Relaxed structures from a DFT study of these cases:
- W on In's site with added H near the interface of amorphous Al2O3 on bixbyite In2O3(001)
- W on In's site near the interface of amorphous Al2O3 on bixbyite In2O3(001)

They can include metastable forms and reference structures, such as a clean host or a free molecule. Learned potentials proposed many of the starting structures, and made any amorphous part.

A periodic cell (Al44HIn47O138W, charge +2), relaxed in r2SCAN:
231
Lattice="10.1571 0 0 0 10.1571 0 0 0 26.5713" pbc="T T T"
O 6.504 4.046 0.108
O 1.975 4.548 0.271
O 3.883 9.487 0.333
In 2.686 7.784 0.926
In 0.215 9.839 1.037
In 7.881 2.707 1.094
In 0.085 4.982 1.052
In 7.598 7.764 1.111
In 5.296 0.587 1.221
In 2.707 2.8 1.206
In 5.343 5.439 1.233
O 9.318 1.248 2.079
O 1.19 6.447 2.134
O 6.311 9.109 2.109
O 4.201 4.047 2.223
O 4.002 6.801 2.316
O 1.714 9.177 2.394
O 3.662 1.351 2.525
O 8.747 4.145 2.475
O 6.792 6.349 2.508
O 9.067 8.661 2.456
O 6.506 1.755 2.61
O 1.38 3.634 2.668
In 7.824 0.131 3.281
In 2.647 5.256 3.277
In 9.973 2.687 3.643
In 0.471 7.772 3.622
In 5.514 7.772 3.621
In 4.907 2.683 3.73
In 2.65 0.176 3.948
In 7.793 5.237 4.03
O 4.002 8.746 4.715
O 8.731 1.28 4.849
O 1.334 1.728 4.833
O 6.427 3.699 4.8
O 9.111 6.814 4.829
O 6.79 9.209 4.83
O 3.629 4.152 4.907
O 1.726 6.349 4.877
O 6.321 6.455 5.223
O 1.24 9.123 5.184
O 4.079 1.359 5.268
O 9.209 4.036 5.273
In 2.68 7.801 6.148
In 5.223 9.976 6.144
In 0.132 0.507 6.166
In 2.668 2.72 6.205
In 7.742 2.689 6.167
In 5.197 4.919 6.18
In 0.163 5.587 6.201
In 7.745 7.796 6.163
O 6.308 1.36 7.17
O 4.109 6.465 7.173
O 9.168 9.15 7.151
O 1.245 4.075 7.331
O 6.759 4.117 7.524
O 3.652 9.216 7.503
O 1.669 1.297 7.583
O 9.041 1.747 7.649
O 8.757 6.389 7.639
O 1.351 6.851 7.619
O 6.423 8.746 7.599
O 3.97 3.694 7.689
In 7.723 0.155 8.374
In 2.69 5.312 8.383
In 0.412 2.678 8.71
In 5.523 2.689 8.707
In 4.889 7.805 8.694
In 9.985 7.858 8.665
In 2.711 0.193 9.028
In 7.676 5.264 9.009
O 6.773 1.272 9.94
O 3.974 1.76 9.932
O 3.643 6.375 9.95
O 6.459 6.841 9.864
O 1.357 8.8 9.852
O 8.712 9.143 9.931
O 9.185 3.821 9.962
O 1.49 4.467 10.228
O 6.354 4.076 10.268
O 4.125 9.168 10.263
O 1.162 1.494 10.4
O 9.36 6.425 10.509
In 7.713 2.738 11.199
In 2.744 7.871 11.247
In 0.132 9.915 11.249
In 5.185 0.54 11.312
W 0.102 5.02 11.322
In 5.233 5.607 11.268
In 7.64 7.885 11.336
In 2.7 2.654 11.406
H 10.144 2.034 11.669
O 4.123 4.034 12.175
O 9.438 1.688 12.262
O 1.067 6.367 12.32
O 6.172 9.128 12.315
O 8.903 4.405 12.453
O 6.777 6.367 12.619
O 6.514 1.831 12.658
O 1.242 3.75 12.676
O 3.968 6.865 12.677
O 9.017 8.964 12.697
O 1.662 9.122 12.651
O 3.637 1.287 12.858
In 2.735 5.284 13.402
In 7.482 0.11 13.592
In 0.332 7.808 13.826
In 4.927 2.725 13.898
In 5.432 7.7 14.003
In 10.121 2.77 14.104
In 7.808 5.359 14.182
In 2.575 0.025 14.294
O 3.707 4.149 14.805
O 8.868 7.028 14.848
O 6.891 8.892 14.988
O 4.129 9.013 15.045
O 8.7 1.167 15.141
O 1.104 1.371 15.113
O 6.705 3.57 15.09
O 5.855 1.177 15.165
O 2.117 6.278 15.218
O 9.304 4.244 15.282
O 6.028 6.091 15.268
O 1.107 8.902 15.451
Al 7.262 2.012 15.795
Al 7.996 8.069 16.017
Al 0.017 0.146 16.137
Al 4.799 0.108 16.113
O 3.392 1.179 16.259
Al 6.045 4.722 16.33
Al 3.021 4.876 16.294
O 1.529 3.83 16.367
Al 0.007 4.77 16.749
Al 1.667 7.269 16.684
Al 1.953 2.072 16.775
O 9.132 9.076 16.944
O 4.614 4.068 17.108
O 0.079 6.501 17.17
O 7.499 4.839 17.409
O 7.08 7.547 17.394
O 7.294 2.046 17.54
O 0.652 1.065 17.552
O 2.808 6.074 17.627
O 5.599 9.864 17.591
O 1.46 8.48 18.021
O 9.763 3.908 18.321
O 2.454 2.804 18.448
Al 9.868 8.132 18.403
Al 8.007 3.405 18.476
Al 7.612 6.275 18.456
Al 4.183 3.195 18.58
Al 5.863 8.263 18.611
Al 6.505 0.795 18.729
O 4.136 7.957 18.945
Al 0.764 0.699 19.307
O 5.006 1.794 19.362
Al 1.101 3.59 19.375
Al 3.326 6.193 19.405
O 6.222 6.589 19.428
Al 2.611 8.707 19.351
O 8.928 6.934 19.471
O 6.819 9.4 19.621
O 9.743 9.533 19.621
O 2.47 0.265 19.748
O 6.917 3.923 19.723
O 4.287 4.564 19.66
O 7.725 1.474 19.989
O 0.316 2.194 20.182
O 1.88 4.896 20.242
O 2.102 7.326 20.299
Al 5.944 5.328 20.631
Al 8.239 9.835 20.677
Al 3.952 1.009 20.779
Al 6.51 2.576 20.926
O 4.294 6.263 21.22
Al 8.586 6.783 21.287
Al 3.715 4.241 21.439
O 3.117 2.481 21.501
Al 9.304 2.28 21.601
O 5.566 1.224 21.722
O 7.324 5.676 21.749
Al 1.672 6.173 21.654
O 5.464 3.943 21.797
O 7.914 8.373 21.805
O 3.753 9.5 21.76
O 9.176 0.546 22.013
O 10.068 6.114 22.018
O 7.787 2.957 22.096
Al 4.005 7.724 22.201
O 0.18 3.4 22.52
O 2.514 4.683 22.692
Al 1.858 2.863 22.829
O 1.501 0.98 22.927
O 2.412 7.364 22.86
Al 6.96 4.234 23.097
Al 2.942 10.156 23.192
Al 6.958 8.296 23.35
Al 0.019 0.079 23.398
Al 9.972 4.959 23.422
Al 5.746 1.187 23.474
O 5.234 7.745 23.49
O 0.12 8.575 23.943
O 6.916 10.025 23.974
O 4.118 0.932 24.104
O 6.186 2.732 24.154
O 8.447 4.663 24.18
O 6.135 5.392 24.168
O 7.964 7.367 24.433
Al 1.766 7.717 24.537
O 1.689 3.16 24.608
O 0.869 5.885 24.568
O 2.5 9.366 24.651
O 9.508 1.067 24.771
Al 4.848 6.374 24.884
Al 2.349 4.89 25.156
O 4.129 4.603 25.317
Al 7.499 5.788 25.268
Al 7.941 0.363 25.365
O 3.15 6.825 25.439
Al 9.461 7.773 25.384
Al 0.484 2.261 25.565
Al 5.29 3.285 25.563
Al 3.241 0.488 25.736
O 6.035 6.75 26.284
O 0.888 8.081 26.316
O 8.624 9.155 26.294
O 4.238 2.023 26.417
O 1.606 1.181 26.52
O 6.959 1.185 26.508
O 8.803 6.344 26.541
O 9.609 3.236 26.553

A periodic cell (Al44HIn47O138W, charge +2), relaxed in r2SCAN:
231
Lattice="10.1571 0 0 0 10.1571 0 0 0 26.5713" pbc="T T T"
O 6.505 4.038 0.113
O 1.979 4.538 0.285
O 3.887 9.482 0.34
In 2.69 7.78 0.93
In 0.222 9.838 1.038
In 7.889 2.702 1.098
In 0.086 4.976 1.059
In 7.604 7.76 1.11
In 5.303 0.582 1.225
In 2.71 2.788 1.215
In 5.35 5.433 1.237
O 9.329 1.246 2.085
O 1.194 6.44 2.139
O 6.318 9.103 2.11
O 4.204 4.04 2.225
O 4.007 6.793 2.315
O 1.718 9.175 2.399
O 3.665 1.342 2.533
O 8.754 4.138 2.48
O 6.8 6.343 2.508
O 9.073 8.658 2.453
O 6.511 1.748 2.613
O 1.388 3.618 2.684
In 7.833 0.125 3.282
In 2.652 5.248 3.281
In 0.475 7.772 3.621
In 5.523 7.763 3.62
In 4.91 2.677 3.732
In 9.977 2.683 3.661
In 2.653 0.17 3.959
In 7.796 5.231 4.034
O 4.01 8.739 4.707
O 6.429 3.692 4.8
O 9.112 6.816 4.824
O 6.803 9.197 4.829
O 8.735 1.273 4.854
O 1.336 1.722 4.872
O 3.638 4.146 4.912
O 1.725 6.345 4.877
O 6.326 6.447 5.225
O 1.246 9.12 5.197
O 4.08 1.35 5.277
O 9.205 4.035 5.284
In 2.691 7.781 6.138
In 5.244 9.968 6.133
In 0.13 0.498 6.185
In 2.682 2.716 6.217
In 7.732 2.679 6.17
In 5.206 4.909 6.186
In 0.156 5.604 6.202
In 7.752 7.786 6.174
O 6.301 1.352 7.18
O 4.113 6.449 7.176
O 9.167 9.151 7.168
O 1.262 4.096 7.287
O 6.753 4.104 7.533
O 3.681 9.187 7.473
O 9.033 1.741 7.648
O 8.762 6.387 7.644
O 1.36 6.868 7.641
O 6.43 8.736 7.602
O 1.658 1.316 7.67
O 3.968 3.681 7.707
In 7.712 0.147 8.395
In 2.695 5.313 8.395
In 5.513 2.68 8.733
In 0.379 2.753 8.651
In 4.91 7.775 8.698
In 9.992 7.872 8.685
In 2.775 0.135 8.979
In 7.679 5.242 9.019
O 6.729 1.257 9.945
O 9.166 3.801 9.947
O 6.461 6.813 9.865
O 1.35 8.9 9.875
O 3.887 1.743 9.958
O 3.638 6.377 9.964
O 8.707 9.137 9.951
O 1.485 4.397 10.18
O 6.347 4.05 10.295
O 4.148 9.153 10.258
O 0.949 1.648 10.547
O 9.363 6.39 10.475
H 0.278 2.013 11.169
In 7.716 2.686 11.232
W 0.115 5.001 11.303
In 5.233 5.602 11.29
In 7.641 7.844 11.335
In 2.742 7.883 11.261
In 5.155 0.539 11.353
In 2.724 2.715 11.441
In 0.078 9.876 11.353
O 4.113 4.072 12.243
O 1.112 6.353 12.198
O 6.222 9.146 12.298
O 9.195 1.476 12.37
O 8.919 4.389 12.433
O 6.78 6.349 12.624
O 6.409 1.847 12.657
O 1.237 3.758 12.672
O 3.987 6.893 12.69
O 9.043 8.773 12.71
O 1.662 9.112 12.672
O 3.579 1.316 12.887
In 7.614 0.153 13.495
In 2.721 5.339 13.453
In 4.904 2.743 13.93
In 0.383 7.728 13.905
In 10.023 2.704 13.987
In 5.465 7.75 14
In 7.82 5.368 14.191
In 2.529 0.04 14.327
O 3.758 4.271 14.862
O 8.845 7.021 14.906
O 6.927 8.977 14.941
O 1.83 6.484 15.013
O 4.115 9.021 15.049
O 1.066 1.443 15.114
O 6.718 3.575 15.094
O 8.673 1.149 15.21
O 5.791 1.226 15.207
O 9.334 4.223 15.23
O 6.032 6.113 15.269
O 1.047 9.011 15.46
Al 7.229 1.996 15.813
Al 7.972 8.114 16.006
Al 4.769 0.12 16.121
Al 10.11 0.188 16.145
O 3.346 1.176 16.261
Al 6.06 4.735 16.315
O 1.557 3.861 16.37
Al 3.122 4.713 16.438
Al 1.647 7.274 16.647
Al 0.01 4.773 16.702
Al 1.904 2.07 16.751
O 9.111 9.081 16.976
O 4.68 3.995 17.151
O 0.095 6.487 17.189
O 7.507 4.855 17.398
O 7.047 7.561 17.369
O 2.857 6.093 17.515
O 0.627 1.08 17.566
O 7.288 2.044 17.56
O 5.579 9.869 17.597
O 1.472 8.468 18.004
O 9.762 3.897 18.279
O 2.464 2.818 18.424
Al 8.007 3.425 18.449
Al 7.618 6.302 18.427
Al 9.877 8.136 18.397
Al 4.2 3.146 18.624
Al 5.854 8.259 18.598
Al 6.519 0.778 18.734
O 4.13 7.936 18.931
Al 0.765 0.701 19.312
Al 1.089 3.597 19.342
Al 2.615 8.711 19.334
O 5.017 1.76 19.39
Al 3.316 6.19 19.385
O 6.225 6.574 19.409
O 8.924 6.944 19.462
O 6.827 9.377 19.611
O 9.762 9.525 19.632
O 2.476 0.265 19.744
O 6.917 3.896 19.717
O 4.277 4.554 19.655
O 7.728 1.439 20.015
O 0.321 2.205 20.176
O 1.857 4.933 20.166
O 2.112 7.336 20.292
Al 5.961 5.319 20.617
Al 8.246 9.825 20.677
Al 3.962 0.991 20.798
Al 6.522 2.555 20.932
O 4.304 6.253 21.215
Al 8.589 6.782 21.277
Al 3.741 4.241 21.443
O 3.131 2.48 21.495
Al 9.307 2.272 21.595
Al 1.672 6.171 21.631
O 5.571 1.214 21.74
O 7.333 5.668 21.739
O 5.479 3.936 21.793
O 7.917 8.368 21.807
O 3.759 9.493 21.764
O 9.193 0.539 22.014
O 10.072 6.112 22.009
O 7.795 2.95 22.099
Al 4.01 7.713 22.196
O 0.18 3.393 22.518
O 2.497 4.682 22.639
Al 1.861 2.863 22.817
O 1.516 0.978 22.931
O 2.416 7.355 22.854
Al 6.971 4.231 23.095
Al 2.951 10.147 23.2
Al 0.031 0.076 23.399
Al 9.982 4.956 23.415
Al 6.963 8.292 23.352
Al 5.755 1.181 23.488
O 5.238 7.739 23.488
O 0.129 8.57 23.944
O 6.925 10.02 23.981
O 4.126 0.923 24.114
O 6.192 2.73 24.159
O 8.457 4.664 24.175
O 6.143 5.388 24.165
O 7.97 7.367 24.436
Al 1.773 7.708 24.532
O 1.696 3.17 24.599
O 0.88 5.88 24.566
O 2.508 9.356 24.655
O 9.519 1.065 24.772
Al 4.854 6.368 24.882
Al 2.351 4.892 25.176
O 4.13 4.595 25.304
Al 7.508 5.787 25.264
Al 7.953 0.361 25.368
O 3.154 6.816 25.442
Al 9.469 7.771 25.385
Al 0.494 2.265 25.56
Al 5.293 3.28 25.566
Al 3.246 0.482 25.741
O 6.04 6.743 26.283
O 0.895 8.075 26.32
O 8.634 9.153 26.296
O 4.244 2.018 26.424
O 1.614 1.182 26.517
O 6.969 1.179 26.511
O 8.81 6.34 26.54
O 9.616 3.234 26.553

A periodic cell (Al44HIn47O138W, charge +1, net moment 1 μB), relaxed in r2SCAN:
231
Lattice="10.1571 0 0 0 10.1571 0 0 0 26.5713" pbc="T T T"
O 6.502 4.044 0.106
O 1.967 4.533 0.267
O 3.882 9.482 0.333
In 2.682 7.78 0.931
In 0.214 9.841 1.038
In 7.881 2.704 1.1
In 0.082 4.975 1.06
In 7.599 7.762 1.113
In 5.293 0.583 1.228
In 2.704 2.794 1.214
In 5.344 5.436 1.237
O 9.321 1.25 2.078
O 1.195 6.443 2.129
O 6.312 9.105 2.108
O 4.199 4.041 2.22
O 4.003 6.795 2.312
O 9.07 8.664 2.444
O 1.715 9.178 2.392
O 3.658 1.347 2.529
O 8.747 4.141 2.473
O 6.795 6.344 2.502
O 6.503 1.752 2.609
O 1.379 3.627 2.676
In 7.829 0.129 3.285
In 2.651 5.25 3.288
In 0.473 7.773 3.618
In 5.518 7.764 3.627
In 4.906 2.682 3.738
In 9.974 2.686 3.666
In 2.65 0.172 3.962
In 7.792 5.233 4.034
O 4.004 8.742 4.705
O 8.732 1.275 4.849
O 6.428 3.693 4.8
O 9.107 6.819 4.798
O 6.799 9.199 4.825
O 1.336 1.723 4.867
O 3.64 4.149 4.91
O 1.721 6.351 4.87
O 6.32 6.449 5.218
O 1.242 9.121 5.189
O 4.08 1.352 5.272
O 9.204 4.036 5.272
In 2.685 7.784 6.144
In 5.243 9.973 6.141
In 0.128 0.494 6.19
In 2.683 2.717 6.223
In 7.732 2.687 6.179
In 5.211 4.912 6.202
In 0.149 5.61 6.199
In 7.755 7.787 6.174
O 6.301 1.36 7.181
O 4.107 6.453 7.173
O 9.171 9.144 7.175
O 1.261 4.096 7.274
O 6.766 4.117 7.542
O 3.678 9.19 7.471
O 9.039 1.734 7.631
O 8.752 6.389 7.593
O 1.355 6.87 7.639
O 6.426 8.742 7.597
O 1.661 1.314 7.665
O 3.972 3.687 7.709
In 7.716 0.147 8.395
In 2.686 5.315 8.4
In 0.379 2.755 8.644
In 5.527 2.695 8.745
In 4.908 7.776 8.701
In 9.973 7.839 8.709
In 2.767 0.127 8.985
In 7.726 5.248 9.043
O 6.74 1.26 9.945
O 3.899 1.732 9.947
O 9.152 3.728 9.946
O 6.447 6.817 9.854
O 1.342 8.891 9.887
O 3.638 6.382 9.961
O 8.706 9.147 9.954
O 1.505 4.449 10.168
O 6.361 4.049 10.3
O 4.137 9.146 10.264
O 9.272 6.343 10.41
O 0.961 1.645 10.537
H 0.313 2.075 11.139
In 7.732 2.69 11.245
In 5.174 0.523 11.34
W 0.116 4.956 11.311
In 5.243 5.604 11.275
In 7.671 7.809 11.32
In 2.726 7.864 11.266
In 2.74 2.692 11.434
In 0.073 9.891 11.351
O 4.14 4.051 12.198
O 1.115 6.328 12.335
O 6.244 9.135 12.284
O 9.191 1.45 12.38
O 8.903 4.367 12.484
O 6.781 6.348 12.627
O 6.423 1.837 12.656
O 1.282 3.682 12.686
O 3.991 6.886 12.686
O 9.053 8.763 12.708
O 1.663 9.114 12.682
O 3.609 1.288 12.874
In 2.735 5.293 13.404
In 7.627 0.145 13.487
In 4.919 2.725 13.918
In 0.386 7.713 13.873
In 10.039 2.694 13.986
In 5.482 7.742 13.976
In 7.837 5.346 14.183
In 2.559 0.025 14.316
O 3.749 4.205 14.819
O 8.886 6.992 14.913
O 6.956 8.954 14.926
O 4.146 9.021 15.044
O 1.083 1.392 15.107
O 6.723 3.573 15.098
O 8.693 1.138 15.215
O 5.819 1.216 15.208
O 2.086 6.306 15.223
O 9.343 4.198 15.261
O 6.05 6.119 15.265
O 1.099 8.909 15.473
Al 7.253 1.998 15.81
Al 7.991 8.094 15.998
Al 4.784 0.123 16.118
Al 10.146 0.165 16.136
O 3.362 1.17 16.273
Al 6.04 4.736 16.303
Al 3.037 4.9 16.302
O 1.565 3.856 16.4
Al 0.025 4.77 16.718
Al 1.671 7.292 16.696
Al 1.931 2.085 16.759
O 9.132 9.071 16.961
O 4.626 4.076 17.117
O 0.105 6.495 17.2
O 7.493 4.861 17.398
O 7.059 7.577 17.376
O 0.64 1.076 17.555
O 7.295 2.054 17.561
O 2.844 6.11 17.625
O 5.588 9.877 17.599
O 1.464 8.494 18.04
O 9.762 3.915 18.304
Al 8.005 3.442 18.446
Al 7.605 6.303 18.427
Al 9.87 8.136 18.4
O 2.454 2.791 18.46
Al 4.179 3.193 18.574
Al 5.856 8.276 18.603
Al 6.511 0.799 18.733
O 4.138 7.978 18.973
Al 0.761 0.705 19.301
O 5.011 1.801 19.375
Al 1.095 3.594 19.357
Al 3.341 6.207 19.405
O 6.215 6.585 19.411
Al 2.607 8.716 19.369
O 8.914 6.945 19.466
O 6.821 9.396 19.618
O 9.747 9.535 19.63
O 6.924 3.914 19.722
O 4.285 4.563 19.659
O 2.466 0.273 19.763
O 7.722 1.453 20.022
O 0.308 2.201 20.177
O 1.875 4.895 20.237
O 2.105 7.326 20.307
Al 5.947 5.32 20.614
Al 8.238 9.834 20.677
Al 3.947 1.013 20.78
Al 6.504 2.569 20.923
O 4.296 6.262 21.218
Al 8.578 6.784 21.277
Al 3.71 4.242 21.432
O 3.115 2.482 21.506
Al 9.288 2.276 21.586
Al 1.667 6.167 21.649
O 5.555 1.222 21.729
O 7.318 5.676 21.741
O 5.461 3.942 21.791
O 7.909 8.372 21.806
O 3.748 9.497 21.763
O 9.177 0.544 22.019
O 10.06 6.114 22.012
O 7.777 2.955 22.1
Al 4 7.721 22.198
O 0.168 3.396 22.515
O 2.507 4.683 22.685
Al 1.848 2.862 22.821
O 1.502 0.979 22.931
O 2.408 7.358 22.861
Al 6.951 4.235 23.091
Al 2.941 10.154 23.195
Al 6.953 8.295 23.349
Al 0.018 0.08 23.399
Al 9.964 4.956 23.415
Al 5.743 1.187 23.478
O 5.229 7.745 23.489
O 0.117 8.573 23.941
O 6.913 10.024 23.976
O 4.117 0.927 24.11
O 6.178 2.733 24.156
O 8.439 4.664 24.174
O 6.129 5.393 24.163
O 7.959 7.366 24.431
Al 1.763 7.713 24.537
O 1.683 3.158 24.601
O 0.864 5.879 24.563
O 2.498 9.362 24.651
O 9.507 1.065 24.773
Al 4.842 6.37 24.883
Al 2.342 4.885 25.155
O 4.123 4.597 25.311
Al 7.493 5.787 25.266
Al 7.939 0.363 25.366
O 3.144 6.819 25.438
Al 9.457 7.771 25.383
Al 0.483 2.262 25.565
Al 5.285 3.281 25.566
Al 3.239 0.484 25.739
O 6.03 6.746 26.279
O 0.886 8.076 26.312
O 8.621 9.153 26.29
O 4.235 2.019 26.42
O 1.606 1.18 26.516
O 6.956 1.185 26.506
O 9.603 3.236 26.548
O 8.8 6.342 26.536

A periodic cell (Al44HIn47O138W, charge +1, net moment 1 μB), relaxed in r2SCAN:
231
Lattice="10.1571 0 0 0 10.1571 0 0 0 26.5713" pbc="T T T"
O 6.503 4.048 0.101
O 1.97 4.535 0.26
O 3.884 9.484 0.329
In 2.682 7.782 0.932
In 0.213 9.84 1.043
In 7.879 2.706 1.098
In 0.087 4.974 1.062
In 7.601 7.764 1.118
In 5.293 0.586 1.228
In 2.707 2.8 1.214
In 5.347 5.44 1.24
O 9.315 1.251 2.074
O 1.196 6.449 2.126
O 6.311 9.108 2.108
O 4.201 4.045 2.219
O 4.004 6.8 2.313
O 9.07 8.666 2.448
O 1.716 9.179 2.388
O 3.66 1.351 2.524
O 8.742 4.145 2.469
O 6.793 6.35 2.504
O 6.503 1.757 2.606
O 1.372 3.641 2.663
In 7.823 0.133 3.29
In 2.65 5.257 3.289
In 0.472 7.77 3.623
In 5.512 7.773 3.632
In 4.907 2.685 3.74
In 9.971 2.688 3.653
In 2.65 0.175 3.957
In 7.79 5.237 4.035
O 3.997 8.747 4.717
O 8.729 1.282 4.848
O 1.335 1.727 4.829
O 6.428 3.699 4.804
O 9.105 6.816 4.801
O 6.785 9.21 4.828
O 3.634 4.152 4.906
O 1.722 6.353 4.872
O 6.314 6.455 5.215
O 1.236 9.123 5.179
O 4.079 1.359 5.266
O 9.208 4.036 5.263
In 0.13 0.502 6.176
In 2.667 2.721 6.213
In 7.744 2.697 6.185
In 5.202 4.922 6.199
In 0.153 5.591 6.202
In 2.673 7.803 6.16
In 7.746 7.796 6.166
In 5.22 9.979 6.159
O 6.306 1.368 7.175
O 4.101 6.468 7.172
O 9.169 9.145 7.159
O 1.241 4.07 7.316
O 6.768 4.13 7.538
O 3.644 9.221 7.508
O 1.673 1.295 7.579
O 9.048 1.738 7.639
O 8.741 6.391 7.583
O 1.342 6.848 7.618
O 6.415 8.752 7.597
O 3.972 3.697 7.69
In 7.722 0.155 8.379
In 2.68 5.31 8.389
In 0.414 2.677 8.714
In 5.531 2.703 8.723
In 4.879 7.808 8.704
In 9.96 7.822 8.686
In 2.697 0.188 9.044
In 7.716 5.273 9.038
O 6.78 1.276 9.948
O 3.982 1.758 9.933
O 9.161 3.744 9.949
O 6.431 6.846 9.857
O 1.34 8.778 9.857
O 8.707 9.149 9.935
O 3.635 6.376 9.95
O 1.511 4.475 10.197
O 6.346 4.078 10.281
O 4.102 9.164 10.277
O 1.188 1.47 10.383
O 9.248 6.355 10.428
In 7.713 2.755 11.214
In 0.131 9.918 11.246
In 5.191 0.529 11.305
W 0.112 4.973 11.309
In 5.226 5.61 11.266
In 2.718 7.845 11.255
In 7.657 7.849 11.318
In 2.705 2.649 11.403
H 10.126 2.078 11.669
O 9.445 1.67 12.249
O 4.131 4.026 12.178
O 6.187 9.121 12.303
O 1.085 6.349 12.364
O 8.898 4.389 12.504
O 6.766 6.373 12.625
O 6.528 1.826 12.667
O 1.289 3.698 12.699
O 3.967 6.864 12.683
O 9.022 8.95 12.693
O 1.66 9.135 12.652
O 3.652 1.282 12.863
In 2.723 5.275 13.403
In 7.496 0.1 13.574
In 0.339 7.794 13.811
In 4.935 2.734 13.884
In 5.438 7.701 13.988
In 10.113 2.783 14.086
In 7.83 5.361 14.169
In 2.577 0.027 14.286
O 3.743 4.174 14.814
O 8.879 7.029 14.864
O 6.89 8.903 14.988
O 4.132 9.016 15.047
O 8.706 1.161 15.141
O 1.108 1.382 15.113
O 6.717 3.573 15.091
O 5.853 1.189 15.176
O 2.146 6.28 15.248
O 9.313 4.234 15.313
O 6.052 6.109 15.277
O 1.108 8.899 15.45
Al 7.27 2.011 15.79
Al 7.994 8.075 16.01
Al 4.801 0.113 16.109
Al 0.018 0.15 16.124
O 3.394 1.179 16.277
Al 6.049 4.726 16.313
Al 3.038 4.898 16.294
O 1.554 3.842 16.387
Al 1.68 7.283 16.683
Al 1.955 2.076 16.768
Al 0.031 4.778 16.753
O 9.136 9.079 16.943
O 4.628 4.077 17.118
O 0.095 6.51 17.187
O 7.495 4.849 17.411
O 7.083 7.564 17.399
O 0.651 1.069 17.549
O 7.31 2.046 17.543
O 2.824 6.083 17.646
O 5.6 9.87 17.594
O 1.468 8.491 18.025
O 9.769 3.919 18.327
Al 7.61 6.285 18.45
Al 9.872 8.13 18.391
O 2.459 2.795 18.46
Al 8.011 3.425 18.458
Al 4.186 3.194 18.575
Al 5.864 8.27 18.608
Al 6.515 0.797 18.726
O 4.142 7.969 18.964
Al 0.766 0.697 19.297
O 5.016 1.798 19.369
Al 1.105 3.587 19.374
Al 3.338 6.197 19.41
O 6.22 6.586 19.426
Al 2.612 8.708 19.358
O 8.926 6.936 19.471
O 6.822 9.399 19.622
O 9.747 9.53 19.62
O 6.925 3.913 19.724
O 4.292 4.56 19.664
O 2.471 0.266 19.754
O 7.729 1.462 20.005
O 0.316 2.19 20.179
O 1.885 4.888 20.252
O 2.104 7.324 20.303
Al 5.946 5.319 20.624
Al 8.243 9.83 20.675
Al 3.952 1.008 20.778
Al 6.507 2.568 20.923
O 4.294 6.26 21.222
Al 8.584 6.78 21.282
Al 3.712 4.239 21.437
O 3.117 2.478 21.504
Al 9.295 2.273 21.588
O 5.561 1.219 21.726
O 7.324 5.671 21.744
Al 1.671 6.169 21.656
O 5.464 3.939 21.796
O 7.913 8.369 21.805
O 3.751 9.497 21.762
O 9.178 0.541 22.015
O 10.066 6.111 22.015
O 7.782 2.95 22.099
Al 4.003 7.722 22.201
O 0.174 3.396 22.51
O 2.514 4.679 22.696
Al 1.851 2.859 22.824
O 1.501 0.976 22.925
O 2.41 7.361 22.862
Al 6.956 4.23 23.095
Al 2.942 10.154 23.193
Al 6.957 8.293 23.35
Al 0.019 0.077 23.399
Al 9.968 4.954 23.418
Al 5.745 1.185 23.476
O 5.233 7.745 23.487
O 0.117 8.572 23.94
O 6.916 10.023 23.973
O 4.117 0.929 24.105
O 6.181 2.731 24.154
O 8.443 4.66 24.176
O 6.133 5.393 24.162
O 7.962 7.363 24.43
Al 1.764 7.714 24.54
O 1.681 3.154 24.6
O 0.867 5.879 24.561
O 2.498 9.364 24.65
O 9.507 1.066 24.77
Al 4.845 6.367 24.884
Al 2.345 4.883 25.148
O 4.125 4.596 25.304
Al 7.495 5.785 25.27
Al 7.94 0.363 25.367
O 3.148 6.82 25.436
Al 9.458 7.77 25.384
Al 0.482 2.261 25.567
Al 5.287 3.282 25.565
Al 3.239 0.487 25.739
O 6.032 6.746 26.279
O 0.888 8.076 26.309
O 8.622 9.154 26.29
O 4.235 2.021 26.416
O 1.605 1.18 26.517
O 6.954 1.187 26.502
O 9.603 3.236 26.548
O 8.802 6.343 26.538
